Relaxed structures: Cmcm NbB(010) on Fm-3m Ni(110)

5 cells of NbB(010) on 6 of Ni(110), with [10-2] along [001]; the film is strained by +1.4% and −3.3% in the plane and +0.7% along its normal. The learned potential PET-MAD placed the film on the substrate, for up to three pairs of terminations. DFT then relaxed up to 6 Å on each side of the interface, with the rest of the substrate held and the rest of the film rigid, and the same atoms of each slab alone.

The interface (30 B, 30 Nb and 60 Ni atoms), relaxed in r2SCAN+rVV10:
120
Lattice="0 6.938 0 -7.3588 0 0 0 0 38.4" pbc="T T F"
Ni -6.132 1.734 7.055
Ni -3.679 1.734 7.055
Ni -1.226 1.734 7.055
Ni -6.132 5.204 7.055
Ni -3.679 5.204 7.055
Ni -1.226 5.204 7.055
Ni -4.906 0 8.281
Ni -2.453 0 8.281
Ni 0 0 8.281
Ni -4.906 3.469 8.281
Ni -2.453 3.469 8.281
Ni 0 3.469 8.281
Ni -6.132 1.734 9.508
Ni -3.679 1.734 9.508
Ni -1.226 1.734 9.508
Ni -6.132 5.204 9.508
Ni -3.679 5.204 9.508
Ni -1.226 5.204 9.508
Ni -4.906 0 10.734
Ni -2.453 0 10.734
Ni 0 0 10.734
Ni -4.906 3.469 10.734
Ni -2.453 3.469 10.734
Ni 0 3.469 10.734
Ni -6.132 1.734 11.96
Ni -3.679 1.734 11.96
Ni -1.226 1.734 11.96
Ni -6.132 5.204 11.96
Ni -3.679 5.204 11.96
Ni -1.226 5.204 11.96
Ni -4.914 0.005 13.155
Ni -2.467 0.011 13.199
Ni -0.014 0.012 13.197
Ni -4.912 3.478 13.185
Ni -2.46 3.475 13.208
Ni -0.021 3.473 13.161
Ni -1.256 1.732 14.435
Ni -6.165 1.764 14.399
Ni -3.705 1.765 14.411
Ni -6.161 5.213 14.369
Ni -3.688 5.207 14.431
Ni -1.263 5.238 14.416
Ni -4.944 0.021 15.531
Ni -0.07 3.493 15.555
Ni -0.039 0.024 15.686
Ni -2.518 0.053 15.693
Ni -4.938 3.52 15.652
Ni -2.487 3.451 15.7
Ni -6.223 5.206 16.76
Ni -3.803 1.786 16.897
Ni -6.218 1.858 16.851
Ni -3.727 5.309 16.947
Ni -1.38 5.276 16.873
Ni -1.255 1.537 17.051
Ni -5.218 0.102 17.805
Ni -0.165 3.478 17.882
Ni -2.457 3.345 18.104
Ni -4.945 3.707 18.112
Ni -2.847 0.23 18.468
Ni -0.092 6.073 18.617
Nb -0.847 1.157 19.812
Nb -2.369 5.135 19.825
Nb -3.905 2.337 19.889
Nb -6.726 3.805 19.995
Nb -5.276 6.542 19.987
B -3.046 0.318 20.722
B -0.175 5.911 20.742
B -6.038 1.708 20.84
B -1.643 3.114 20.807
B -4.553 4.465 20.804
B -6.792 0.346 21.718
B -2.356 1.717 21.68
B -0.902 4.508 21.697
B -3.797 5.859 21.712
B -5.29 3.09 21.766
Nb -4.544 1.01 22.523
Nb -0.166 2.416 22.524
Nb -3.092 3.792 22.504
Nb -6.043 5.192 22.517
Nb -1.622 6.583 22.482
Nb -6.775 0.333 24.368
Nb -2.359 1.718 24.367
Nb -5.303 3.106 24.372
Nb -0.89 4.499 24.367
Nb -3.827 5.881 24.367
B -4.567 1.026 25.122
B -0.152 2.414 25.122
B -3.095 3.802 25.122
B -6.039 5.189 25.122
B -1.623 6.577 25.122
B -0.888 1.028 26.136
B -3.831 2.415 26.136
B -6.775 3.803 26.136
B -2.36 5.19 26.136
B -5.303 6.578 26.136
Nb -3.096 0.333 26.908
Nb -6.039 1.721 26.908
Nb -1.624 3.108 26.908
Nb -4.568 4.496 26.908
Nb -0.152 5.883 26.908
Nb -0.887 1.024 28.726
Nb -3.831 2.412 28.726
Nb -6.774 3.8 28.726
Nb -2.359 5.187 28.726
Nb -5.303 6.575 28.726
B -3.094 0.331 29.502
B -6.038 1.719 29.502
B -1.623 3.107 29.502
B -4.566 4.494 29.502
B -0.151 5.882 29.502
B -6.774 0.33 30.474
B -2.359 1.717 30.474
B -5.303 3.105 30.474
B -0.887 4.492 30.474
B -3.831 5.88 30.474
Nb -4.567 1.023 31.236
Nb -0.152 2.41 31.236
Nb -3.096 3.798 31.236
Nb -6.039 5.186 31.236
Nb -1.624 6.573 31.236

The strained slab of Cmcm NbB(010) alone (30 B and 30 Nb atoms), relaxed in r2SCAN+rVV10:
60
Lattice="0 6.938 0 -7.3588 0 0 0 0 25.6" pbc="T T F"
Nb -0.976 1.05 7.139
Nb -3.919 2.438 7.139
Nb -6.863 3.825 7.139
Nb -2.447 5.213 7.139
Nb -5.391 6.6 7.139
B -3.183 0.356 7.946
B -6.127 1.744 7.946
B -1.711 3.131 7.946
B -4.655 4.519 7.946
B -0.24 5.907 7.946
B -6.863 0.356 8.857
B -2.447 1.744 8.857
B -5.391 3.131 8.857
B -0.976 4.519 8.857
B -3.919 5.907 8.857
Nb -4.655 1.05 9.669
Nb -0.24 2.438 9.669
Nb -3.183 3.825 9.669
Nb -6.127 5.213 9.669
Nb -1.711 6.6 9.669
Nb -6.863 0.356 11.546
Nb -2.447 1.744 11.546
Nb -5.391 3.132 11.546
Nb -0.976 4.519 11.546
Nb -3.919 5.907 11.546
B -4.655 1.05 12.293
B -0.239 2.438 12.293
B -3.183 3.825 12.293
B -6.126 5.213 12.293
B -1.711 6.6 12.293
B -0.975 1.051 13.308
B -3.919 2.439 13.308
B -6.862 3.826 13.308
B -2.447 5.214 13.308
B -5.391 6.601 13.308
Nb -3.183 0.357 14.08
Nb -6.127 1.744 14.08
Nb -1.712 3.132 14.08
Nb -4.655 4.519 14.08
Nb -0.24 5.907 14.08
Nb -0.975 1.048 15.898
Nb -3.918 2.436 15.898
Nb -6.862 3.823 15.898
Nb -2.447 5.211 15.898
Nb -5.39 6.598 15.898
B -3.182 0.355 16.674
B -6.125 1.743 16.674
B -1.71 3.13 16.674
B -4.654 4.518 16.674
B -0.238 5.905 16.674
B -6.862 0.353 17.646
B -2.447 1.741 17.646
B -5.39 3.128 17.646
B -0.975 4.516 17.646
B -3.919 5.903 17.646
Nb -4.655 1.046 18.407
Nb -0.24 2.434 18.407
Nb -3.183 3.822 18.407
Nb -6.127 5.209 18.407
Nb -1.711 6.597 18.407
